Relaxed surfaces of Y2Bi2O (C2/m)

Miller indices refer to the conventional cell with roughly a = 13.5 Å, b = 4.1 Å, c = 11.4 Å, beta = 123.7°. A slab's termination, or an adsorbate's site, needn't be the most stable one. Unless it was free, the lattice is the bulk crystal's, which may come from another functional.

A (20-1) slab (8 Bi, 4 O and 8 Y atoms), relaxed in RPBE:
20
Lattice="4.1534 0 0 -2.0767 9.5724 0 0 0 28.1312" pbc="T T F"
Bi 2.077 3.466 7.607
Bi 0 8.839 9.164
Y 0 5.391 9.427
Y 0 1.892 9.566
O 2.077 5.778 10.47
O 0 3.725 10.875
Y 2.077 7.701 11.491
Y 2.077 4.008 11.85
Bi 2.077 0.634 11.961
Bi 0 6.517 13.701
Bi 0 3.434 14.43
Bi 2.077 9.317 16.17
Y 2.077 5.943 16.281
Y 2.077 2.25 16.64
O 0 6.225 17.256
O 2.077 4.172 17.661
Y 0 8.058 18.565
Y 0 4.56 18.704
Bi 0 1.112 18.967
Bi 2.077 6.484 20.525

A (20-1) slab with N added as an adsorbate (16 Bi, 1 N, 8 O and 16 Y atoms), relaxed in RPBE with the first 28 atoms held:
41
Lattice="8.3067 0 0 -2.0767 9.5724 0 0 0 28.1312" pbc="T T F"
Bi 2.077 3.466 6.357
Bi 6.23 3.466 6.357
Bi 0 8.839 7.914
Bi 4.153 8.839 7.914
Y 0 5.391 8.177
Y 4.153 5.391 8.177
Y 0 1.892 8.316
Y 4.153 1.892 8.316
O 2.077 5.778 9.22
O 6.23 5.778 9.22
O 0 3.725 9.625
O 4.153 3.725 9.625
Y 2.077 7.701 10.241
Y 6.23 7.701 10.241
Y 2.077 4.008 10.6
Y 6.23 4.008 10.6
Bi 2.077 0.634 10.711
Bi 6.23 0.634 10.711
Bi 0 6.517 12.451
Bi 4.153 6.517 12.451
Bi 0 3.434 13.18
Bi 4.153 3.434 13.18
Bi 2.077 9.317 14.92
Bi 6.23 9.317 14.92
Y 2.077 5.943 15.031
Y 6.23 5.943 15.031
Y 2.077 2.25 15.39
Y 6.23 2.25 15.39
O -0.043 6.199 16.025
O 4.18 6.193 16.007
O 2.06 4.187 16.466
O 6.28 4.17 16.452
Y 3.929 7.998 17.346
Y 0.002 4.534 17.44
Y 4.172 4.47 17.398
Y 0.205 8.015 17.374
Bi 0.002 1.081 17.718
Bi 4.148 1.173 17.713
N 2.033 7.004 18.019
Bi 6.096 6.5 19.425
Bi 2.947 6.051 19.906

A (20-1) slab with N added as an adsorbate (16 Bi, 1 N, 8 O and 16 Y atoms), relaxed in RPBE with the first 28 atoms held:
41
Lattice="8.3067 0 0 -2.0767 9.5724 0 0 0 28.1312" pbc="T T F"
Bi 2.077 3.466 6.357
Bi 6.23 3.466 6.357
Bi 0 8.839 7.914
Bi 4.153 8.839 7.914
Y 0 5.391 8.177
Y 4.153 5.391 8.177
Y 0 1.892 8.316
Y 4.153 1.892 8.316
O 2.077 5.778 9.22
O 6.23 5.778 9.22
O 0 3.725 9.625
O 4.153 3.725 9.625
Y 2.077 7.701 10.241
Y 6.23 7.701 10.241
Y 2.077 4.008 10.6
Y 6.23 4.008 10.6
Bi 2.077 0.634 10.711
Bi 6.23 0.634 10.711
Bi 0 6.517 12.451
Bi 4.153 6.517 12.451
Bi 0 3.434 13.18
Bi 4.153 3.434 13.18
Bi 2.077 9.317 14.92
Bi 6.23 9.317 14.92
Y 2.077 5.943 15.031
Y 6.23 5.943 15.031
Y 2.077 2.25 15.39
Y 6.23 2.25 15.39
O 0.073 6.182 15.969
O 4.086 6.167 15.97
O 2.068 4.142 16.442
O 6.232 4.161 16.419
Y -0.018 4.543 17.448
Y 4.157 4.506 17.431
Y 4.316 7.949 17.356
Y -0.149 7.966 17.363
N 6.243 6.945 17.632
Bi -0.012 1.134 17.712
Bi 4.165 1.063 17.703
Bi 2.099 6.407 19.414
Bi 6.171 6.024 19.708

A (20-1) slab (16 Bi, 8 O and 16 Y atoms), relaxed in RPBE with the first 28 atoms held:
40
Lattice="8.3067 0 0 -2.0767 9.5724 0 0 0 28.1312" pbc="T T F"
Bi 2.077 3.466 6.357
Bi 6.23 3.466 6.357
Bi 0 8.839 7.914
Bi 4.153 8.839 7.914
Y 0 5.391 8.177
Y 4.153 5.391 8.177
Y 0 1.892 8.316
Y 4.153 1.892 8.316
O 2.077 5.778 9.22
O 6.23 5.778 9.22
O 0 3.725 9.625
O 4.153 3.725 9.625
Y 2.077 7.701 10.241
Y 6.23 7.701 10.241
Y 2.077 4.008 10.6
Y 6.23 4.008 10.6
Bi 2.077 0.634 10.711
Bi 6.23 0.634 10.711
Bi 0 6.517 12.451
Bi 4.153 6.517 12.451
Bi 0 3.434 13.18
Bi 4.153 3.434 13.18
Bi 2.077 9.317 14.92
Bi 6.23 9.317 14.92
Y 2.077 5.943 15.031
Y 6.23 5.943 15.031
Y 2.077 2.25 15.39
Y 6.23 2.25 15.39
O 0 6.222 16.001
O 4.154 6.223 16.001
O 2.076 4.169 16.408
O 6.228 4.169 16.408
Y -0.001 8.051 17.32
Y 4.154 8.05 17.321
Y -0.001 4.56 17.452
Y 4.154 4.56 17.453
Bi -0.002 1.11 17.716
Bi 4.152 1.109 17.716
Bi 2.075 6.481 19.259
Bi 6.229 6.483 19.259

A (20-1) slab with C added as an adsorbate (16 Bi, 1 C, 8 O and 16 Y atoms), relaxed in RPBE with the first 28 atoms held:
41
Lattice="8.3067 0 0 -2.0767 9.5724 0 0 0 28.1312" pbc="T T F"
Bi 2.077 3.466 6.357
Bi 6.23 3.466 6.357
Bi 0 8.839 7.914
Bi 4.153 8.839 7.914
Y 0 5.391 8.177
Y 4.153 5.391 8.177
Y 0 1.892 8.316
Y 4.153 1.892 8.316
O 2.077 5.778 9.22
O 6.23 5.778 9.22
O 0 3.725 9.625
O 4.153 3.725 9.625
Y 2.077 7.701 10.241
Y 6.23 7.701 10.241
Y 2.077 4.008 10.6
Y 6.23 4.008 10.6
Bi 2.077 0.634 10.711
Bi 6.23 0.634 10.711
Bi 0 6.517 12.451
Bi 4.153 6.517 12.451
Bi 0 3.434 13.18
Bi 4.153 3.434 13.18
Bi 2.077 9.317 14.92
Bi 6.23 9.317 14.92
Y 2.077 5.943 15.031
Y 6.23 5.943 15.031
Y 2.077 2.25 15.39
Y 6.23 2.25 15.39
O 0.031 6.201 15.981
O 4.097 6.205 15.971
O 6.224 4.161 16.437
O 2.11 4.175 16.452
Y 4.285 8.022 17.329
Y 0.025 4.497 17.38
Y -0.236 7.965 17.361
Y 4.246 4.643 17.484
Bi -0.01 1.136 17.72
Bi 4.142 1.076 17.719
C 6.091 6.735 18.061
Bi 1.91 6.459 19.411
Bi -1.224 6.06 19.969

A (20-1) slab with C added as an adsorbate (16 Bi, 1 C, 8 O and 16 Y atoms), relaxed in RPBE with the first 28 atoms held:
41
Lattice="8.3067 0 0 -2.0767 9.5724 0 0 0 28.1312" pbc="T T F"
Bi 2.077 3.466 6.357
Bi 6.23 3.466 6.357
Bi 0 8.839 7.914
Bi 4.153 8.839 7.914
Y 0 5.391 8.177
Y 4.153 5.391 8.177
Y 0 1.892 8.316
Y 4.153 1.892 8.316
O 2.077 5.778 9.22
O 6.23 5.778 9.22
O 0 3.725 9.625
O 4.153 3.725 9.625
Y 2.077 7.701 10.241
Y 6.23 7.701 10.241
Y 2.077 4.008 10.6
Y 6.23 4.008 10.6
Bi 2.077 0.634 10.711
Bi 6.23 0.634 10.711
Bi 0 6.517 12.451
Bi 4.153 6.517 12.451
Bi 0 3.434 13.18
Bi 4.153 3.434 13.18
Bi 2.077 9.317 14.92
Bi 6.23 9.317 14.92
Y 2.077 5.943 15.031
Y 6.23 5.943 15.031
Y 2.077 2.25 15.39
Y 6.23 2.25 15.39
O 0 6.202 15.986
O 4.152 6.23 16.057
O 2.107 4.193 16.462
O 6.199 4.197 16.467
Y 4.158 8.111 17.261
Y 4.156 4.521 17.435
Y -0.009 8.008 17.357
Y 0.001 4.55 17.457
Bi 0.002 1.084 17.731
Bi 4.147 1.094 17.72
C -0.003 6.333 18.932
Bi 2.151 6.531 19.597
Bi 6.148 6.528 19.595

A (31-2) slab (16 Bi, 8 O and 16 Y atoms), relaxed in r2SCAN+rVV10:
40
Lattice="9.0558 0 0 0.9923 9.5615 0 0 0 26.237" pbc="T T F"
Bi 6.513 0.442 7.784
O 8.514 3.686 7.899
Y 0.384 1.827 8.035
Bi 3.356 2.951 8.042
Y 6.398 3.667 8.648
Bi 3.795 5.885 8.906
Y 9.572 5.127 9.135
Bi 9.725 8.445 9.223
Y 6.646 7.344 9.421
O 7.424 5.341 9.774
O 5.897 3.044 10.685
Bi 4.708 9.453 10.843
Y 6.771 1.03 11.017
Bi 0.576 2.274 11.105
Y 3.692 3.131 11.398
Y 6.831 4.632 11.935
Bi 0.993 5.256 12.199
Y 3.806 6.638 12.169
Bi 6.828 7.892 12.551
O 4.669 4.703 12.675
O 3.094 2.455 13.562
Bi 1.927 8.828 13.686
Bi 6.77 1.902 14.038
Y 3.956 0.52 14.068
Y 0.931 2.526 14.302
Y 4.071 4.027 14.839
Bi 7.187 4.884 15.132
Y 0.992 6.128 15.22
Bi 4.047 7.267 15.394
O 1.865 4.114 15.552
O 0.339 1.816 16.463
Y 2.109 9.375 16.816
Bi 8.086 8.275 17.014
Y 7.246 2.031 17.102
Bi 3.967 1.273 17.331
Y 1.365 3.491 17.589
Bi 4.406 4.207 18.195
Y 7.378 5.331 18.202
O 8.305 3.472 18.338
Bi 1.25 6.716 18.453

A (20-1) slab (8 Bi, 4 O and 8 Y atoms), relaxed in r2SCAN+rVV10:
20
Lattice="4.1374 0 0 -2.0687 9.3876 0 0 0 27.6514" pbc="T T F"
Bi 2.069 3.442 7.593
Bi 0 8.711 9.115
Y 0 5.361 9.328
Y 0 1.882 9.455
O 2.069 5.727 10.344
O 0 3.697 10.743
Y 2.069 7.61 11.387
Y 2.069 3.958 11.685
Bi 2.069 0.677 11.857
Bi 0 6.403 13.476
Bi 0 3.395 14.175
Bi 2.069 9.121 15.794
Y 2.069 5.84 15.967
Y 2.069 2.188 16.265
O 0 6.101 16.908
O 2.069 4.071 17.307
Y 0 7.916 18.197
Y 0 4.437 18.324
Bi 0 1.087 18.536
Bi 2.069 6.356 20.058

A (201) slab (12 Bi, 6 O and 12 Y atoms), relaxed in r2SCAN+rVV10:
30
Lattice="4.1374 0 0 2.0687 15.7064 0 0 0 25.8329" pbc="T T F"
Bi 4.137 0.963 7.517
Bi 4.137 5.589 7.842
O 4.137 12.551 8.275
Y 2.069 3.056 8.41
Y 2.069 11.877 8.941
Y 4.137 14.61 8.898
O 2.069 13.906 9.708
Bi 4.137 9.277 9.751
Y 2.069 6.821 10.075
Bi 4.137 4.311 10.607
Bi 2.069 0.828 11.553
Bi 4.137 11.609 11.821
Y 2.069 14.023 11.884
O 2.069 7.108 12.235
Y 2.069 9.267 12.716
Y 4.137 6.439 13.117
O 4.137 8.599 13.597
Y 4.137 1.683 13.949
Bi 2.069 4.098 14.012
Bi 4.137 14.878 14.28
Bi 2.069 11.395 15.226
Y 4.137 8.885 15.758
O 4.137 1.8 16.125
Bi 2.069 6.429 16.082
Y 2.069 1.096 16.935
Y 4.137 3.829 16.892
Y 4.137 12.65 17.423
O 2.069 3.156 17.558
Bi 2.069 10.118 17.991
Bi 2.069 14.743 18.316

A (31-1) slab (16 Bi, 8 O and 16 Y atoms), relaxed in r2SCAN+rVV10:
40
Lattice="9.0558 0 0 -1.843 9.4345 0 0 0 25.7455" pbc="T T F"
O -0.593 3.772 7.823
Bi 0.224 8.754 7.95
Bi 3.374 2.969 8.183
Bi 3.723 6.04 8.178
Y 6.46 7.589 8.209
Y 0.425 2.01 8.455
Y 6.368 3.941 8.591
Y 0.429 5.551 8.563
Bi 6.514 0.69 8.877
O 7.321 5.876 9.18
O 5.863 3.976 10.742
Bi 6.905 9.204 10.912
Y 3.77 7.897 11.029
Bi 0.553 3.453 11.303
Y 3.672 4.288 11.367
Y 6.799 5.879 11.44
Bi 0.951 6.568 11.434
Y 6.751 2.221 11.714
Bi 3.728 1.019 11.839
O 4.647 6.192 12.096
O 3.116 4.302 13.65
Bi 5.878 0.041 13.906
Y 1.011 8.273 14.031
Bi 6.811 3.926 14.312
Y 0.964 4.616 14.305
Y 4.091 6.206 14.379
Bi 7.209 7.041 14.443
Y 3.992 2.598 14.716
Bi 0.858 1.29 14.833
O 1.9 6.518 15.004
O 0.441 4.619 16.565
Bi 3.092 0.37 16.869
Y 7.333 4.943 17.182
Y 1.394 6.553 17.155
Y 7.338 8.484 17.291
Y 1.302 2.905 17.537
Bi 4.039 4.455 17.567
Bi 4.389 7.525 17.563
Bi 7.538 1.741 17.796
O -0.701 6.722 17.923

A (31-3) slab (16 Bi, 8 O and 16 Y atoms), relaxed in r2SCAN+rVV10:
40
Lattice="9.0558 0 0 3.8277 10.5826 0 0 0 25.1421" pbc="T T F"
Bi 7.609 9.381 7.865
Bi 3.812 4.905 8.012
Y 9.68 4.545 8.158
O 7.582 4.622 8.504
Y 6.51 6.436 8.578
Y 6.733 0.001 8.675
Bi 0.554 1.379 8.769
O 5.743 1.779 8.87
Bi 9.792 7.542 9.062
Y 3.643 1.841 9.467
Y 6.725 3.254 10.093
Bi 4.713 8.086 10.733
Bi 9.918 3.591 10.959
O 4.59 3.003 11.117
Y 3.73 5.007 11.126
Y 7.734 9.183 11.084
O 3.056 0.6 11.327
Bi 10.674 10.337 11.782
Bi 6.801 6.107 11.852
Y 0.906 0.406 12.187
Y 4.021 1.772 12.955
Bi 11.01 6.653 13.29
Bi 7.136 2.424 13.36
O 1.871 1.578 13.815
Y 5.025 7.754 14.016
O 4.164 9.758 14.025
Y 10.077 3.578 14.058
Bi 7.893 9.169 14.183
Bi 4.041 4.675 14.409
Y 11.086 9.507 15.049
Y 1.284 0.337 15.675
Bi 8.018 5.219 16.08
O 8.24 0.399 16.272
Bi 4.373 0.799 16.373
Y 7.25 2.177 16.468
Y 11.301 6.325 16.564
O 10.229 8.138 16.638
Y 8.131 8.215 16.984
Bi 4.943 7.855 17.13
Bi 10.201 3.38 17.278

A (113) slab (20 Bi, 10 O and 20 Y atoms), relaxed in r2SCAN+rVV10:
50
Lattice="6.9117 0 0 2.0203 16.5498 0 0 0 26.2136" pbc="T T F"
Bi 2.748 11.848 7.833
Y 0.783 3.563 8.019
Bi 2.913 1.045 8.211
O 6.126 4.913 8.525
Bi 2.687 6.012 8.495
Y 4.206 14.645 8.59
Y 3.659 8.952 8.997
O 6.398 2.29 9.08
Bi 5.38 11.706 9.305
Y 4.728 3.582 9.598
Y 6.508 6.514 9.896
Bi 8.259 14.848 10.075
Y 0.635 1.194 10.444
O 4.891 8.129 10.557
Bi 1.245 9.226 10.781
Bi 1.903 4.134 11.036
Y 2.607 12.058 11.146
O 5.216 5.278 11.168
Bi 4.045 14.928 11.655
Y 3.61 6.774 11.834
Y 5.303 9.848 12.114
Bi 4.885 1.565 12.43
Y 6.314 4.489 12.872
O 3.681 11.304 12.893
Bi 6.989 12.466 12.989
Bi 7.617 7.338 13.225
O 4.013 8.5 13.32
Y 8.292 15.315 13.342
Bi 0.788 1.689 13.784
Y 2.391 9.956 14.099
Y 4.084 13.03 14.38
Bi 3.649 4.876 14.558
O 2.478 14.526 15.045
Y 5.087 7.746 15.068
Bi 5.79 15.67 15.177
Bi 6.449 10.578 15.432
O 2.803 11.675 15.657
Y 5.038 2.06 15.77
Bi 6.347 4.956 16.138
Y 8.097 13.29 16.317
Y 2.966 16.222 16.616
Bi 2.314 8.098 16.908
O 6.188 0.964 17.134
Y 4.035 10.852 17.216
Y 3.488 5.158 17.623
Bi 5.007 13.792 17.718
O 8.479 14.891 17.689
Bi 2.76 2.209 18.003
Y 6.911 16.241 18.194
Bi 4.946 7.956 18.381

A (001) slab (8 Bi, 4 O and 8 Y atoms), relaxed in r2SCAN+rVV10:
20
Lattice="4.1374 0 0 -2.0687 6.5949 0 0 0 32.8838" pbc="T T F"
Bi 0 5.411 7.606
Y 0 0.738 8.898
Bi 2.069 2.711 10.324
O 2.069 6.192 10.733
Y 0 5.131 10.884
Y 0 0.887 12.505
O 0 6.432 12.741
Bi 2.069 3.273 13.344
Y 0 5.293 14.576
Bi 0 0.856 15.852
Bi 2.069 4.571 17.032
Y 2.069 0.134 18.308
Bi 0 2.154 19.54
O 0 5.59 20.143
Y 2.069 4.54 20.379
Y 2.069 0.295 22
O 2.069 5.83 22.15
Bi 0 2.715 22.56
Y 2.069 4.689 23.986
Bi 2.069 0.016 25.277

A (110) slab (12 Bi, 6 O and 12 Y atoms), relaxed in r2SCAN+rVV10:
30
Lattice="6.9117 0 0 -1.1765 9.5406 0 0 0 26.6592" pbc="T T F"
Y -0.648 6.961 7.92
O 0.187 5.193 8.525
Y 5.946 3.405 8.719
Bi 6.208 0.213 8.841
Bi 3.616 5.92 8.993
Bi 3.02 2.91 9.441
Bi 0.946 8.781 9.752
Y 0.852 5.422 10.699
O 6.467 3.565 10.764
Y 0.786 1.788 11.313
Y 5.074 7.742 11.43
Y 4.804 4.129 12.217
O 6.115 5.964 12.211
Bi 4.896 0.874 12.842
Bi 2.583 6.653 13.049
Bi 1.914 3.632 13.611
Bi -0.399 9.411 13.817
O 5.293 4.321 14.449
Y -0.307 6.156 14.442
Y 6.335 2.543 15.229
Y 3.711 8.497 15.346
O 4.942 6.72 15.895
Y 3.645 4.863 15.96
Bi 3.551 1.504 16.907
Bi 1.477 7.375 17.218
Bi 0.881 4.365 17.666
Bi 6.377 0.532 17.818
Y 5.463 6.88 17.94
O 4.31 5.092 18.134
Y 5.145 3.324 18.739

A (310) slab (16 Bi, 8 O and 16 Y atoms), relaxed in r2SCAN+rVV10:
40
Lattice="9.0558 0 0 -4.6784 10.235 0 0 0 25.867" pbc="T T F"
Bi -1.455 8.478 7.468
Y 0.091 5.892 7.813
Bi 6.458 4.512 8.132
O 2.186 2.095 8.598
Y 3.33 3.837 8.993
O 1.178 4.558 9.087
Bi 6.11 1.625 9.16
Y 0.097 2.532 9.191
Y 3.171 0.48 9.58
Bi 0.738 8.243 9.627
Y -2.381 7.087 10.339
Bi 4.566 9.714 10.411
O -0.353 3.264 11.208
Bi 3.832 5.952 11.22
Y 0.581 5.289 11.306
Y 6.516 3.744 11.834
O -1.562 5.766 11.898
Bi 3.376 2.903 12.023
Bi -2.176 9.464 12.515
Y 0.519 1.825 12.656
Y 3.859 8.41 13.211
Bi 6.554 0.771 13.352
Bi 1.002 7.332 13.844
O 5.94 4.469 13.969
Y -2.139 6.491 14.033
Bi 0.546 4.283 14.647
Y 3.796 4.946 14.562
O 4.73 6.97 14.659
Bi -0.189 0.52 15.456
Y 6.758 3.148 15.528
Bi 3.64 1.992 16.24
Y 1.206 9.755 16.287
Y 4.28 7.703 16.676
Bi -1.733 8.61 16.707
O 3.199 5.677 16.781
Y 1.048 6.398 16.874
O 2.192 8.14 17.269
Bi -2.081 5.723 17.735
Y 4.286 4.343 18.054
Bi 5.832 1.757 18.399

A (114) slab (24 Bi, 12 O and 24 Y atoms), relaxed in r2SCAN+rVV10:
60
Lattice="6.9117 0 0 0.782 19.9296 0 0 0 26.5218" pbc="T T F"
Y 0.728 3.054 7.994
Bi 4.767 11.16 8.191
Bi 2.634 5.477 8.303
Y 3.622 8.414 8.349
Bi 2.947 0.726 8.409
O 6.096 4.464 8.397
Bi 1.517 15.227 8.823
O 6.404 1.906 9.239
Y 3.446 17.789 9.263
Y 4.732 3.257 9.641
Y 6.51 6.214 9.575
O 4.871 7.835 9.957
Bi 1.249 9.095 10.102
Y 2.607 12.065 10.092
Bi 4.108 14.891 10.321
Bi 7.222 17.855 10.417
Y 0.692 0.977 10.682
Bi 1.891 3.948 11.019
O 5.203 5.135 10.983
Y 5.233 9.86 11.18
Y 3.576 6.709 11.407
O 3.638 11.425 11.891
Bi 6.941 12.497 11.956
Y 1.388 15.307 12.112
Bi 2.844 18.28 12.22
Bi 4.91 1.527 12.579
O 3.982 8.644 12.608
Bi 0.684 7.461 12.689
Y 6.287 4.601 12.778
Y 2.377 10.182 13.236
Y 4.078 13.232 13.286
Y 7.081 18.813 13.743
Bi 5.771 15.953 13.833
Bi 0.764 1.957 13.943
O 2.473 14.77 13.914
Bi 3.611 5.134 14.302
Y 5.068 8.106 14.41
Bi 6.427 10.917 14.566
O 2.817 11.989 14.631
Y 2.88 16.705 15.115
Y 1.223 13.554 15.341
O 1.253 18.279 15.539
Bi 4.564 19.466 15.502
Y 4.982 2.507 15.84
Bi 6.145 5.559 16.105
Bi 2.347 8.523 16.201
Y 3.848 11.349 16.429
Bi 5.206 14.319 16.42
O 1.585 15.579 16.565
Y 0.942 0.227 16.881
Y 6.857 17.2 16.946
O 6.181 1.579 17.283
Y 3.009 5.625 17.259
Bi 4.939 8.187 17.699
Bi 2.727 2.758 18.113
O 7.271 18.95 18.125
Y 2.834 15 18.173
Bi 3.821 17.937 18.219
Bi 1.689 12.254 18.331
Y 4.946 0.43 18.528

A (51-3) slab (20 Bi, 10 O and 20 Y atoms), relaxed in r2SCAN+rVV10:
50
Lattice="9.6128 0 0 -1.8252 12.1305 0 0 0 26.2955" pbc="T T F"
Bi 1.049 4.546 7.618
O 4.509 2.954 8.13
Bi 5.909 7.853 8.145
Y 4.279 5.176 8.423
Y 2.741 1.925 8.488
Y 7.897 5.619 9.077
Bi 2.242 11.239 9.184
Y 6.056 2.413 9.554
Bi -0.224 2.678 9.674
O 6.029 4.628 9.679
Bi 0.213 8.031 10.039
Bi 5.155 11.51 10.065
O 3.528 6.165 10.22
Y 3.417 8.496 10.452
Y 1.631 5.221 10.789
Y 6.871 8.949 10.94
Bi 3.162 2.541 11.513
Y 5.272 5.803 11.581
O 5.082 8.064 11.856
Bi -0.696 11.264 12.037
Bi 8.476 6.257 12.198
O 2.669 9.507 12.389
Y 2.512 11.79 12.474
Bi 6.101 2.783 12.613
Y 7.816 0.152 13.121
Y 0.862 8.585 13.175
Bi 2.577 5.954 13.682
Y 4.341 9.077 13.822
O 4.184 11.36 13.907
Bi 0.202 2.479 14.097
Bi 7.549 9.603 14.258
O 3.596 0.672 14.439
Y 3.406 2.934 14.715
Bi 5.516 6.195 14.783
Y -0.018 11.918 15.355
Y 7.047 3.516 15.507
Y 5.261 0.24 15.843
O 5.15 2.571 16.075
Bi 1.698 9.357 16.231
Bi 8.465 0.706 16.257
O 2.649 4.109 16.617
Bi -0.711 6.058 16.622
Y 2.622 6.323 16.741
Bi 4.611 9.628 17.112
Y 0.781 3.118 17.219
Y 5.937 6.811 17.808
Y 4.399 3.56 17.873
Bi 2.769 0.883 18.151
O 4.169 5.783 18.166
Bi 7.629 4.19 18.677

A (11-2) slab (16 Bi, 8 O and 16 Y atoms), relaxed in r2SCAN+rVV10:
40
Lattice="6.9117 0 0 1.3002 11.1782 0 0 0 28.3157" pbc="T T F"
Bi 2.96 3.444 8.058
Y 5.927 4.455 8.116
Y 0.836 1.351 8.85
Bi 6.386 10.811 8.972
O 7.159 5.738 9.169
Bi 2.223 9.404 9.241
O 6.489 3.008 9.542
Y 6.499 7.642 9.788
Bi 3.701 5.891 9.895
Y 0.903 4.376 10.847
Y 4.797 2.349 10.967
Bi 2.004 0.88 11.564
Y 7.627 10.391 12.02
O 6.123 3.674 12.246
Bi 4.975 8.628 12.477
Bi 7.744 7.172 12.646
O 5.247 0.98 12.751
Y 4.967 5.415 12.893
Bi 2.59 3.459 13.378
Y 6.516 2.277 14.028
Y 3.654 0.289 14.288
Bi 1.968 10.286 14.937
Y 6.504 8.329 15.423
O 4.924 1.586 15.565
Bi 3.727 6.572 15.67
Bi 6.496 5.116 15.839
O 5.347 10.071 16.07
Y 3.843 3.353 16.296
Bi 1.255 1.686 16.752
Y 5.373 0.217 17.349
Y 3.656 9.368 17.469
Bi 7.769 7.854 18.421
Y 4.972 6.103 18.528
O 4.982 10.737 18.774
Bi 2.336 4.341 19.075
O 4.311 8.006 19.147
Bi 5.084 2.933 19.344
Y 2.423 1.216 19.466
Y 5.544 9.289 20.2
Bi 1.598 10.3 20.258
